Relaxed structures: Fm-3m HfB12(100) on Pm-3m RuAl(100)

4 cells of HfB12(100) on 13 of RuAl(100), with [01-1] along [032]; the film is strained by +3.1% and +3.1% in the plane and −1.6% along its normal. The learned potential PET-MAD placed the film on the substrate, for up to three pairs of terminations. DFT then relaxed up to 6 Å on each side of the interface, with the rest of the substrate held and the rest of the film rigid, and the same atoms of each slab alone.

The interface (52 Al, 144 B, 12 Hf and 52 Ru atoms), relaxed in r2SCAN+rVV10:
260
Lattice="-8.9359 -5.9573 0 5.9573 -8.9359 0 0 0 34.56" pbc="T T F"
Al -1.488 -13.403 6.615
Al -4.467 -10.424 6.615
Al -1.488 -10.424 6.615
Al 1.49 -10.424 6.615
Al -7.446 -7.445 6.615
Al -4.467 -7.445 6.615
Al -1.488 -7.445 6.615
Al 1.49 -7.445 6.615
Al 4.469 -7.445 6.615
Al -4.467 -4.467 6.615
Al -1.488 -4.467 6.615
Al 1.49 -4.467 6.615
Al -1.488 -1.488 6.615
Ru -2.978 -11.916 7.881
Ru 0.001 -11.916 7.881
Ru -5.957 -8.938 7.881
Ru -2.978 -8.938 7.881
Ru 0.001 -8.938 7.881
Ru 2.979 -8.938 7.881
Ru -5.957 -5.959 7.881
Ru -2.978 -5.959 7.881
Ru 0.001 -5.959 7.881
Ru 2.979 -5.959 7.881
Ru -2.978 -2.98 7.881
Ru 0.001 -2.98 7.881
Ru 0.001 -0.002 7.881
Al -1.488 -13.404 9.439
Al -4.467 -10.426 9.439
Al -1.488 -10.426 9.439
Al 1.491 -10.426 9.439
Al -7.445 -7.447 9.439
Al -4.467 -7.447 9.439
Al -1.488 -7.447 9.439
Al 1.49 -7.447 9.439
Al 4.469 -7.447 9.439
Al -4.467 -4.468 9.439
Al -1.488 -4.468 9.439
Al 1.49 -4.468 9.439
Al -1.488 -1.49 9.439
Ru -2.978 -11.915 10.888
Ru 0 -11.915 10.888
Ru -5.957 -8.936 10.888
Ru -2.978 -8.936 10.888
Ru 0 -8.936 10.888
Ru 2.979 -8.936 10.888
Ru -5.957 -5.958 10.888
Ru -2.978 -5.958 10.888
Ru 0 -5.958 10.888
Ru 2.979 -5.958 10.888
Ru -2.978 -2.979 10.888
Ru 0 -2.979 10.888
Ru 0 0 10.888
Al -1.481 -13.397 12.389
Al -4.471 -10.415 12.377
Al -1.491 -10.428 12.378
Al 1.486 -10.439 12.377
Al -1.511 -7.466 12.374
Al 1.492 -7.453 12.368
Al -7.442 -7.441 12.389
Al -4.478 -7.436 12.39
Al 4.481 -7.435 12.377
Al -4.478 -4.476 12.386
Al -1.497 -4.462 12.37
Al 1.492 -4.461 12.383
Al -1.469 -1.498 12.369
Ru 3.011 -8.949 13.848
Ru -0.042 -5.968 13.842
Ru -2.964 -14.861 13.914
Ru -2.971 -11.894 13.902
Ru -0.006 -11.925 13.901
Ru -0.004 -8.961 13.88
Ru -5.957 -8.92 13.892
Ru -3.004 -8.937 13.905
Ru -2.981 -5.963 13.894
Ru -5.969 -5.943 13.919
Ru 2.994 -5.947 13.878
Ru -2.976 -2.992 13.859
Ru 0.008 -2.979 13.888
Al 1.521 -7.474 15.152
Al -1.435 -1.491 15.245
Al -4.493 -10.404 15.337
Al -1.534 -10.396 15.323
Al 1.538 -10.444 15.307
Al -1.508 -7.536 15.324
Al 4.532 -7.371 15.313
Al 1.456 -4.5 15.297
Al -1.528 -13.362 15.422
Al -4.481 -7.453 15.411
Al -7.498 -7.433 15.37
Al -4.45 -4.475 15.372
Al -1.479 -4.476 15.36
Ru 0.07 -6.141 16.716
Ru -6.062 -9.002 16.795
Ru 3.127 -8.748 16.795
Ru -2.885 -2.928 16.82
Ru -0.01 -11.823 16.856
Ru 0.099 -9.017 16.939
Ru -2.907 -6.063 16.859
Ru -6.032 -5.933 16.861
Ru -3.181 -11.793 17.036
Ru 0.002 -2.983 16.971
Ru -2.993 -8.963 17.123
Ru 2.879 -5.982 17.1
Ru -3.023 -14.778 17.36
B 1.462 -7.49 17.404
B -1.476 -1.365 17.481
B -1.598 -10.442 17.708
B -4.558 -10.413 18.014
B 4.466 -7.236 18.047
B -0.246 -7.516 18.302
B -2.261 -7.333 18.504
B 2.656 -4.268 18.487
B 1.541 -2.865 18.46
B -0.148 -10.465 18.616
B -7.128 -6.354 18.591
B -1.451 -2.647 18.589
B 0.882 -12.031 18.735
Hf -1.615 -12.861 18.832
Hf 2.266 -10.069 18.754
Hf -4.831 -7.76 18.779
B -3.238 -5.705 18.794
B -5.597 -5.354 18.783
Hf -0.838 -5.02 18.808
B -2.888 -3.595 18.8
B -3.987 -12.009 19.314
B -1.08 -1.107 19.372
B 0.171 -8.99 19.514
B 3.293 -6.788 19.534
B 2.064 -5.5 19.464
B 0.07 -2.739 19.493
B -2.566 -8.641 19.589
B -1.446 -10.006 19.692
B -8.407 -6.21 19.732
B -5.186 -10.748 19.758
B -7.317 -7.662 19.776
B -1.022 -7.603 19.787
B -4.43 -5.667 20.003
B -5.433 -4.19 20.02
B -2.967 -4.652 20.09
B -3.977 -3.177 20.059
B 3.727 -9.687 20.726
B 2.91 -8.098 20.733
B 0.821 -5.383 20.732
B -2.985 -12.306 20.766
B 1.441 -9.178 20.802
B -0.136 -3.872 20.841
B -1.602 -11.212 20.913
B -3.666 -8.404 20.909
B -2.199 -13.932 20.988
B -5.099 -9.492 20.981
B -6.119 -7.923 20.977
B -0.672 -6.4 20.969
B -0.71 -12.79 21.093
B 2.304 -10.811 21.081
B -4.647 -6.895 21.077
B -1.68 -4.849 21.143
B -3.466 -13.442 22.134
B 4.052 -8.495 22.102
B 1.672 -7.975 22.111
B 0.703 -6.542 22.131
B 1.099 -4.156 22.112
B -2.215 -1.978 22.119
B -0.407 -11.4 22.194
B -2.906 -11.085 22.151
B 1.01 -10.409 22.173
B -3.816 -9.628 22.203
B -6.391 -9.177 22.194
B -3.317 -7.133 22.198
B -5.911 -6.593 22.225
B -1.895 -6.173 22.24
B -6.881 -5.183 22.224
Hf -4.245 -4.583 22.229
B -1.247 -3.438 22.155
Hf -1.284 -8.779 22.348
Hf 0.581 -1.377 22.309
Hf 3.351 -5.743 22.417
B -2.128 -13.789 23.43
B -0.619 -12.782 23.431
B -3.131 -12.28 23.433
B -1.626 -11.276 23.436
B 2.34 -10.81 23.43
B 3.849 -9.803 23.431
B -5.106 -9.321 23.43
B 1.337 -9.301 23.433
B -3.598 -8.314 23.431
B 2.842 -8.297 23.436
B -6.11 -7.812 23.433
B -4.604 -6.808 23.436
B -0.638 -6.342 23.43
B 0.87 -5.335 23.431
B -1.642 -4.833 23.433
B -0.136 -3.829 23.436
B -4.329 -12.04 24.616
B -5.349 -10.541 24.625
B -1.38 -10.058 24.635
B 0.139 -9.061 24.616
B -2.396 -8.554 24.612
B -7.308 -7.572 24.616
B -0.881 -7.562 24.625
B 3.088 -7.079 24.635
B -8.328 -6.073 24.625
B -4.358 -5.59 24.635
B 2.072 -5.575 24.612
B -2.84 -4.593 24.616
B -5.375 -4.086 24.612
B -3.86 -3.094 24.625
B 0.11 -2.611 24.635
B -0.907 -1.107 24.612
Hf -1.879 -12.544 25.596
Hf 2.589 -9.565 25.596
Hf -4.858 -8.076 25.596
Hf -0.39 -5.097 25.596
B 0.802 -11.786 25.876
B -4.056 -10.809 25.873
B -0.074 -10.299 25.873
B -2.676 -9.775 25.874
B 5.27 -8.807 25.876
B 0.412 -7.83 25.873
B -2.177 -7.318 25.876
B 4.394 -7.32 25.873
B 1.792 -6.796 25.874
B -7.035 -6.341 25.873
B -3.053 -5.831 25.873
B -5.654 -5.307 25.874
B 2.291 -4.339 25.876
B -2.567 -3.363 25.873
B 1.415 -2.852 25.873
B -1.186 -2.328 25.874
B -5.308 -10.335 27.04
B -1.42 -10.264 27.027
B -0.84 -7.357 27.04
B 3.048 -7.285 27.027
B -8.286 -5.867 27.04
B -4.399 -5.796 27.027
B -3.818 -2.889 27.04
B 0.069 -2.817 27.027
B -4.676 -11.97 27.293
B -0.208 -8.992 27.293
B -2.048 -8.624 27.298
B -7.655 -7.502 27.293
B 2.42 -5.646 27.298
B -3.187 -4.524 27.293
B -5.027 -4.156 27.298
B -0.559 -1.178 27.298
B -2.043 -13.355 27.968
B -0.483 -12.818 28.046
B -3.269 -12.254 28.05
B -1.709 -11.707 27.952
B 2.425 -10.376 27.968
B 3.985 -9.839 28.046
B 1.199 -9.275 28.05
B -5.022 -8.887 27.968
B 2.759 -8.729 27.952
B -3.461 -8.35 28.046
B -6.248 -7.786 28.05
B -4.688 -7.239 27.952
B -0.554 -5.908 27.968
B 1.007 -5.371 28.046
B -1.78 -4.808 28.05
B -0.22 -4.261 27.952

The strained slab of Fm-3m HfB12(100) alone (144 B and 12 Hf atoms), relaxed in r2SCAN+rVV10:
156
Lattice="-8.9359 -5.9573 0 5.9573 -8.9359 0 0 0 23.04" pbc="T T F"
B 1.091 -12.066 6.774
B -4.354 -11.15 6.772
B 4.251 -7.067 6.767
B 1.97 -6.616 6.765
B -3.399 -5.677 6.76
B -5.328 -5.296 6.758
B 2.387 -4.753 6.771
B -2.999 -3.511 6.775
B 0.093 -10.706 6.956
B -2.995 -10.14 6.957
B 5.085 -8.521 6.965
B 0.639 -7.635 6.961
B -2.415 -7.05 6.953
B -6.765 -6.181 6.955
B 1.52 -3.297 6.958
B -1.554 -2.638 6.961
Hf -2.047 -12.642 7.125
Hf 2.531 -9.702 7.128
Hf -4.867 -7.959 7.111
Hf -0.313 -5.247 7.123
B 0.009 -2.87 7.646
B -1.435 -10.323 7.65
B 0.216 -9.142 7.706
B -2.57 -8.614 7.681
B -7.233 -7.681 7.691
B -0.919 -7.519 7.727
B -8.325 -6.036 7.729
B -1.069 -1.141 7.697
B 3.043 -7.173 8.049
B -5.388 -10.604 8.088
B -2.901 -4.663 8.106
B -5.4 -4.163 8.1
B -4.379 -12.123 8.191
B -4.406 -5.684 8.151
B 2.033 -5.664 8.187
B -3.896 -3.139 8.194
B -1.65 -11.334 9.099
B 3.86 -9.867 9.135
B 1.246 -9.344 9.144
B -3.598 -8.392 9.119
B -6.2 -7.872 9.13
B -0.179 -3.887 9.095
B -2.171 -13.935 9.18
B -0.685 -12.858 9.207
B -5.14 -9.352 9.186
B 2.797 -8.4 9.177
B -4.653 -6.925 9.227
B -0.699 -6.486 9.179
B -1.658 -4.921 9.209
B -3.13 -12.366 9.268
B 2.311 -10.825 9.264
B 0.789 -5.407 9.265
B -3.412 -13.66 10.447
B -0.45 -11.512 10.408
B -2.818 -11.011 10.412
B 0.973 -10.547 10.427
B -3.809 -9.598 10.402
B -6.457 -9.075 10.404
B 4.083 -8.626 10.421
B 1.53 -8.112 10.423
B -3.351 -7.164 10.429
B 0.555 -6.705 10.448
B -5.936 -6.638 10.434
B -1.931 -6.201 10.429
Hf 3.242 -6.109 10.389
B -6.877 -5.206 10.43
Hf -4.215 -4.608 10.384
B 1.022 -4.038 10.412
B -1.347 -3.582 10.406
B -2.292 -2.143 10.422
Hf -1.082 -8.681 10.581
Hf 0.368 -1.218 10.579
B -2.16 -13.84 11.681
B -0.651 -12.834 11.682
B -3.164 -12.332 11.684
B -1.658 -11.328 11.686
B 2.308 -10.862 11.681
B 3.817 -9.855 11.682
B -5.139 -9.372 11.681
B 1.304 -9.353 11.684
B -3.63 -8.366 11.682
B 2.81 -8.349 11.686
B -6.142 -7.864 11.684
B -4.637 -6.86 11.686
B -0.671 -6.394 11.681
B 0.838 -5.387 11.682
B -1.674 -4.885 11.684
B -0.169 -3.881 11.686
B -4.361 -12.092 12.867
B -5.381 -10.593 12.876
B -1.412 -10.11 12.886
B 0.107 -9.113 12.867
B -2.429 -8.605 12.863
B -7.34 -7.624 12.867
B -0.913 -7.614 12.876
B 3.056 -7.131 12.886
B -8.36 -6.125 12.876
B -4.391 -5.642 12.886
B 2.039 -5.627 12.863
B -2.872 -4.645 12.867
B -5.407 -4.138 12.863
B -3.892 -3.146 12.876
B 0.077 -2.663 12.886
B -0.939 -1.159 12.863
Hf -1.911 -12.595 13.847
Hf 2.557 -9.617 13.847
Hf -4.89 -8.127 13.847
Hf -0.422 -5.149 13.847
B 0.769 -11.838 14.127
B -4.088 -10.861 14.124
B -0.106 -10.35 14.124
B -2.708 -9.827 14.125
B 5.237 -8.859 14.127
B 0.38 -7.882 14.124
B -2.209 -7.37 14.127
B 4.362 -7.372 14.124
B 1.76 -6.848 14.125
B -7.067 -6.393 14.124
B -3.085 -5.883 14.124
B -5.687 -5.359 14.125
B 2.259 -4.391 14.127
B -2.599 -3.414 14.124
B 1.383 -2.904 14.124
B -1.219 -2.38 14.125
B -5.34 -10.387 15.291
B -1.453 -10.316 15.278
B -0.872 -7.409 15.291
B 3.015 -7.337 15.278
B -8.319 -5.919 15.291
B -4.431 -5.848 15.278
B -3.851 -2.941 15.291
B 0.037 -2.869 15.278
B -4.708 -12.022 15.543
B -0.24 -9.043 15.543
B -2.081 -8.676 15.549
B -7.687 -7.554 15.543
B 2.387 -5.698 15.549
B -3.219 -4.575 15.543
B -5.059 -4.208 15.549
B -0.591 -1.23 15.549
B -2.075 -13.407 16.218
B -1.741 -11.759 16.203
B 2.392 -10.428 16.218
B -5.054 -8.939 16.218
B 2.727 -8.78 16.203
B -4.72 -7.291 16.203
B -0.586 -5.96 16.218
B -0.252 -4.312 16.203
B -0.515 -12.869 16.297
B -3.301 -12.306 16.301
B 3.953 -9.891 16.297
B 1.167 -9.327 16.301
B -3.494 -8.401 16.297
B -6.28 -7.838 16.301
B 0.974 -5.423 16.297
B -1.812 -4.859 16.301

The interface (52 Al, 144 B, 12 Hf and 52 Ru atoms), relaxed in r2SCAN+rVV10:
260
Lattice="-8.9359 -5.9573 0 5.9573 -8.9359 0 0 0 34.56" pbc="T T F"
Al -1.488 -13.403 6.747
Al -4.467 -10.424 6.747
Al -1.488 -10.424 6.747
Al 1.49 -10.424 6.747
Al -7.446 -7.445 6.747
Al -4.467 -7.445 6.747
Al -1.488 -7.445 6.747
Al 1.49 -7.445 6.747
Al 4.469 -7.445 6.747
Al -4.467 -4.467 6.747
Al -1.488 -4.467 6.747
Al 1.49 -4.467 6.747
Al -1.488 -1.488 6.747
Ru -2.978 -11.916 8.013
Ru 0.001 -11.916 8.013
Ru -5.957 -8.938 8.013
Ru -2.978 -8.938 8.013
Ru 0.001 -8.938 8.013
Ru 2.979 -8.938 8.013
Ru -5.957 -5.959 8.013
Ru -2.978 -5.959 8.013
Ru 0.001 -5.959 8.013
Ru 2.979 -5.959 8.013
Ru -2.978 -2.98 8.013
Ru 0.001 -2.98 8.013
Ru 0.001 -0.002 8.013
Al -1.488 -13.404 9.571
Al -4.467 -10.426 9.571
Al -1.488 -10.426 9.571
Al 1.491 -10.426 9.571
Al -7.445 -7.447 9.571
Al -4.467 -7.447 9.571
Al -1.488 -7.447 9.571
Al 1.49 -7.447 9.571
Al 4.469 -7.447 9.571
Al -4.467 -4.468 9.571
Al -1.488 -4.468 9.571
Al 1.49 -4.468 9.571
Al -1.488 -1.49 9.571
Ru -2.978 -11.915 11.02
Ru 0 -11.915 11.02
Ru -5.957 -8.936 11.02
Ru -2.978 -8.936 11.02
Ru 0 -8.936 11.02
Ru 2.979 -8.936 11.02
Ru -5.957 -5.958 11.02
Ru -2.978 -5.958 11.02
Ru 0 -5.958 11.02
Ru 2.979 -5.958 11.02
Ru -2.978 -2.979 11.02
Ru 0 -2.979 11.02
Ru 0 0 11.02
Al -1.484 -13.394 12.503
Al -4.47 -10.428 12.51
Al -1.503 -10.431 12.501
Al 1.495 -10.424 12.504
Al -7.444 -7.461 12.504
Al -4.466 -7.466 12.503
Al -1.482 -7.454 12.501
Al 1.498 -7.44 12.518
Al 4.447 -7.444 12.509
Al -4.467 -4.452 12.489
Al -1.5 -4.468 12.497
Al 1.513 -4.471 12.511
Al -1.489 -1.483 12.505
Ru -2.988 -14.866 13.999
Ru -3.004 -11.938 14.038
Ru -0.024 -11.895 14.021
Ru -2.978 -8.954 14.02
Ru 0.016 -8.947 14.002
Ru 2.978 -8.934 14.046
Ru -5.95 -5.967 13.964
Ru -2.979 -5.97 13.993
Ru 0.005 -5.929 14.005
Ru -2.975 -2.958 14
Ru 0.01 -3.011 13.983
Ru -5.938 -8.955 14.059
Ru 2.99 -5.945 14.066
Al -7.491 -7.462 15.335
Al -4.447 -4.447 15.323
Al -1.547 -10.415 15.435
Al -1.487 -7.453 15.369
Al 1.507 -7.376 15.427
Al -1.542 -4.429 15.447
Al -1.441 -1.486 15.4
Al -1.554 -13.406 15.458
Al -4.44 -10.462 15.483
Al 1.493 -10.439 15.487
Al -4.402 -7.486 15.451
Al 4.46 -7.461 15.516
Al 1.511 -4.472 15.534
Ru -5.959 -5.991 16.793
Ru 0.024 -8.792 16.931
Ru -0.147 -11.82 17.016
Ru -3.091 -2.999 17.045
Ru 0.003 -2.906 16.966
Ru 3.046 -8.966 17.087
Ru -2.909 -6.036 17.066
Ru -0.093 -5.901 17.07
Ru -3.027 -11.979 17.218
Ru -2.908 -9.055 17.183
Ru 0.002 -0.062 17.221
Ru -5.764 -8.899 17.251
Ru 2.99 -5.907 17.311
B -7.279 -7.511 17.553
B -4.334 -4.726 17.586
B -1.53 -1.603 17.702
B -1.525 -7.427 17.768
B 1.288 -7.236 17.78
B -4.358 -10.471 17.859
B 4.413 -7.423 18.005
B -1.688 -10.703 18.248
B -4.659 -3.288 18.345
B -4.628 -6.228 18.398
B -0.078 -10.109 18.504
B -5.72 -4.709 18.521
B -1.323 -8.877 18.639
B 2.736 -7.71 18.641
B 0.523 -1.641 18.746
B -0.824 -2.8 18.941
B -5.711 -10.2 19.049
B -1.713 -5.924 19.042
B -4.133 -9.078 19.062
B -3.291 -13.263 19.248
B 2.609 -9.509 19.242
B -6.718 -8.412 19.191
B 0.092 -6.129 19.181
B -5.075 -7.58 19.293
B -2.003 -12.046 19.42
B 2.134 -11.288 19.356
B -8.447 -5.892 19.49
B -7.009 -4.714 19.553
B -0.641 -4.469 19.579
B -1.073 -7.481 19.742
B -2.195 -1.931 19.738
B 0.984 -10.052 19.763
B -4.277 -10.428 20.512
B -3.764 -7.92 20.543
B 0.516 -7.218 20.546
B -2.123 -4.786 20.549
B 2.21 -4.147 20.485
B -3.302 -11.869 20.61
B 1.571 -8.684 20.587
B -2.414 -6.757 20.6
B 0.765 -5.144 20.552
B -0.68 -12.327 20.693
B 0.919 -11.544 20.7
B 3.746 -9.37 20.681
B 5.166 -8.422 20.663
B -6.252 -7.438 20.653
B -7.195 -6.029 20.735
B -3.043 -3.22 20.683
Hf -1.599 -9.959 20.781
Hf 3.247 -6.692 20.771
Hf -4.716 -5.329 20.877
Hf 0.153 -2.025 20.947
B -1.027 -7.343 21.679
B -0.569 -4.638 21.686
B -5.485 -10.222 21.825
B 0.967 -10.115 21.773
B -3.938 -9.204 21.796
B -6.513 -8.749 21.823
B -2.398 -1.822 21.782
B -3.512 -13.132 21.887
B -2.001 -12.124 21.885
B 2.529 -9.202 21.947
B -4.987 -7.729 21.86
B 0.396 -6.177 21.947
B -8.464 -5.7 21.928
B -6.95 -4.704 21.874
B -1.957 -5.79 21.961
B -3.968 -2.682 22.028
B -1.255 -8.439 23.048
B 3.213 -5.461 23.048
B -4.234 -3.971 23.048
B 0.234 -0.993 23.048
B -1.758 -10.95 23.053
B -0.249 -9.946 23.052
B -2.761 -9.442 23.051
B 2.71 -7.971 23.053
B 4.219 -6.967 23.052
B -4.737 -6.482 23.053
B 1.707 -6.463 23.051
B -3.228 -5.478 23.052
B -5.739 -4.974 23.051
B -0.269 -3.503 23.053
B 1.24 -2.499 23.052
B -1.271 -1.995 23.051
B -4.449 -11.653 24.284
B -0.484 -11.219 24.283
B -3.035 -10.711 24.283
B 0.019 -8.675 24.284
B -2.52 -8.165 24.284
B 3.984 -8.24 24.283
B 1.433 -7.732 24.283
B -7.428 -7.186 24.284
B -3.462 -6.751 24.283
B -6.014 -6.243 24.283
B 1.948 -5.186 24.284
B -2.96 -4.207 24.284
B 1.006 -3.772 24.283
B -5.498 -3.697 24.284
B -1.546 -3.264 24.283
B -1.03 -0.718 24.284
Hf -2.249 -13.417 24.351
Hf 2.219 -10.438 24.351
Hf -5.227 -8.949 24.351
Hf -0.759 -5.97 24.351
B -1.761 -10.969 25.504
B -0.232 -9.947 25.511
B -2.78 -9.438 25.508
B -1.252 -8.423 25.515
B 2.707 -7.991 25.504
B 4.236 -6.969 25.511
B -4.739 -6.501 25.504
B 1.688 -6.459 25.508
B -3.21 -5.479 25.511
B 3.216 -5.445 25.515
B -5.759 -4.97 25.508
B -4.231 -3.955 25.515
B -0.272 -3.523 25.504
B 1.258 -2.501 25.511
B -1.291 -1.991 25.508
B 0.237 -0.977 25.515
B -3.536 -13.157 26.785
B -1.993 -12.134 26.773
B -5.487 -10.244 26.79
B 0.932 -10.178 26.785
B -3.942 -9.206 26.781
B 2.475 -9.155 26.773
B -6.515 -8.689 26.785
B -4.972 -7.666 26.773
B -1.019 -7.266 26.79
B 0.526 -6.227 26.781
B -8.465 -5.776 26.79
B -2.047 -5.71 26.785
B -6.92 -4.737 26.781
B -0.504 -4.687 26.773
B -3.997 -2.798 26.79
B -2.452 -1.759 26.781
Hf -1.513 -9.707 27.522
Hf 2.955 -6.728 27.522
Hf -4.492 -5.239 27.522
Hf -0.024 -2.26 27.522
B -0.693 -12.368 27.863
B -3.28 -11.842 27.863
B 0.639 -11.484 27.855
B -4.172 -10.516 27.858
B 3.775 -9.39 27.863
B 1.187 -8.863 27.863
B 5.107 -8.506 27.855
B -3.672 -7.9 27.863
B 0.296 -7.538 27.858
B -6.259 -7.374 27.863
B -2.34 -7.016 27.855
B -7.151 -6.048 27.858
B 0.796 -4.922 27.863
B -1.791 -4.395 27.863
B 2.128 -4.038 27.855
B -2.683 -3.07 27.858

The strained slab of Fm-3m HfB12(100) alone (144 B and 12 Hf atoms), relaxed in r2SCAN+rVV10:
156
Lattice="-8.9359 -5.9573 0 5.9573 -8.9359 0 0 0 23.04" pbc="T T F"
B -1.683 -10.519 6.842
B -0.143 -9.967 6.837
B -2.892 -9.417 6.837
B 2.785 -7.54 6.843
B 4.325 -6.988 6.837
B 1.576 -6.439 6.837
B -4.661 -6.051 6.843
B -3.122 -5.499 6.837
B -5.87 -4.949 6.837
B -0.194 -3.072 6.843
B 1.346 -2.52 6.837
B -1.403 -1.97 6.837
B -1.352 -8.862 6.851
B 3.116 -5.884 6.851
B -4.33 -4.395 6.851
B 0.137 -1.416 6.851
B -1.325 -13.601 7.592
B -3.198 -13.226 7.593
B 3.142 -10.622 7.593
B 1.27 -10.248 7.592
B -4.304 -9.133 7.593
B -6.177 -8.758 7.592
B 0.164 -6.154 7.592
B -1.709 -5.78 7.593
B -1.972 -11.965 7.798
B -5.53 -10.395 7.804
B 2.496 -8.986 7.798
B -4.951 -7.497 7.798
B -1.062 -7.416 7.804
B -8.509 -5.927 7.804
B -0.483 -4.518 7.798
B -4.041 -2.948 7.804
B -0.735 -12.419 8.988
B -3.289 -11.908 8.988
B 0.676 -11.425 8.988
B -4.208 -10.448 8.988
B 3.733 -9.441 8.988
B 1.179 -8.93 8.988
B 5.144 -8.446 8.988
B -3.713 -7.951 8.988
B 0.26 -7.469 8.988
B -6.267 -7.44 8.988
B -2.303 -6.957 8.988
B -7.186 -5.98 8.988
B 0.755 -4.973 8.988
B -1.8 -4.462 8.988
B 2.165 -3.978 8.988
B -2.718 -3.001 8.988
Hf -1.517 -9.692 9.3
Hf 2.951 -6.713 9.3
Hf -4.496 -5.224 9.3
Hf -0.028 -2.245 9.3
B -3.551 -13.155 10.223
B 0.917 -10.176 10.223
B -3.951 -9.202 10.223
B -6.529 -8.687 10.223
B 0.517 -6.223 10.223
B -2.061 -5.708 10.223
B -6.93 -4.734 10.223
B -2.462 -1.755 10.223
B -2.016 -12.182 10.26
B -5.486 -10.177 10.255
B 2.452 -9.204 10.26
B -4.994 -7.714 10.26
B -1.018 -7.198 10.255
B -8.465 -5.709 10.255
B -0.526 -4.736 10.26
B -3.997 -2.73 10.255
B -1.769 -10.944 11.423
B -0.26 -9.941 11.421
B -2.772 -9.437 11.42
B -1.266 -8.434 11.418
B 2.699 -7.966 11.423
B 4.208 -6.962 11.421
B -4.748 -6.477 11.423
B 1.696 -6.458 11.42
B -3.239 -5.473 11.421
B 3.202 -5.456 11.418
B -5.751 -4.969 11.42
B -4.245 -3.966 11.418
B -0.28 -3.498 11.423
B 1.229 -2.494 11.421
B -1.283 -1.99 11.42
B 0.223 -0.988 11.418
Hf -2.26 -13.412 12.72
B -4.46 -11.648 12.653
B -0.495 -11.214 12.652
B -3.046 -10.706 12.653
Hf 2.208 -10.433 12.72
Hf -5.238 -8.944 12.72
B 0.007 -8.67 12.653
B -2.531 -8.16 12.654
B 3.973 -8.235 12.652
B 1.422 -7.727 12.653
B -7.439 -7.18 12.653
B -3.473 -6.746 12.652
B -6.025 -6.238 12.653
Hf -0.77 -5.965 12.72
B 1.937 -5.181 12.654
B -2.971 -4.202 12.653
B 0.994 -3.767 12.652
B -5.509 -3.692 12.654
B -1.557 -3.259 12.653
B -1.041 -0.713 12.654
B -1.772 -10.964 13.873
B -0.243 -9.942 13.881
B -2.791 -9.433 13.877
B -1.263 -8.418 13.884
B 2.696 -7.985 13.873
B 4.225 -6.964 13.881
B -4.751 -6.496 13.873
B 1.677 -6.454 13.877
B -3.221 -5.474 13.881
B 3.205 -5.44 13.884
B -5.77 -4.965 13.877
B -4.242 -3.95 13.884
B -0.283 -3.518 13.873
B 1.247 -2.496 13.881
B -1.302 -1.986 13.877
B 0.226 -0.972 13.884
B -2.004 -12.129 15.142
B 2.464 -9.15 15.142
B -4.983 -7.661 15.142
B -0.515 -4.682 15.142
B -3.547 -13.152 15.154
B -5.498 -10.239 15.159
B 0.921 -10.173 15.154
B -3.953 -9.2 15.15
B -6.526 -8.684 15.154
B -1.03 -7.261 15.159
B 0.515 -6.222 15.15
B -8.476 -5.771 15.159
B -2.058 -5.705 15.154
B -6.932 -4.732 15.15
B -4.009 -2.793 15.159
B -2.464 -1.754 15.15
Hf -1.525 -9.702 15.891
Hf 2.943 -6.723 15.891
Hf -4.503 -5.234 15.891
Hf -0.035 -2.255 15.891
B -0.704 -12.363 16.233
B -3.292 -11.836 16.232
B 0.628 -11.479 16.225
B -4.183 -10.511 16.227
B 3.764 -9.384 16.233
B 1.176 -8.858 16.232
B 5.096 -8.5 16.225
B -3.683 -7.895 16.233
B 0.285 -7.532 16.227
B -6.27 -7.369 16.232
B -2.351 -7.011 16.225
B -7.162 -6.043 16.227
B 0.785 -4.916 16.233
B -1.802 -4.39 16.232
B 2.117 -4.032 16.225
B -2.694 -3.064 16.227
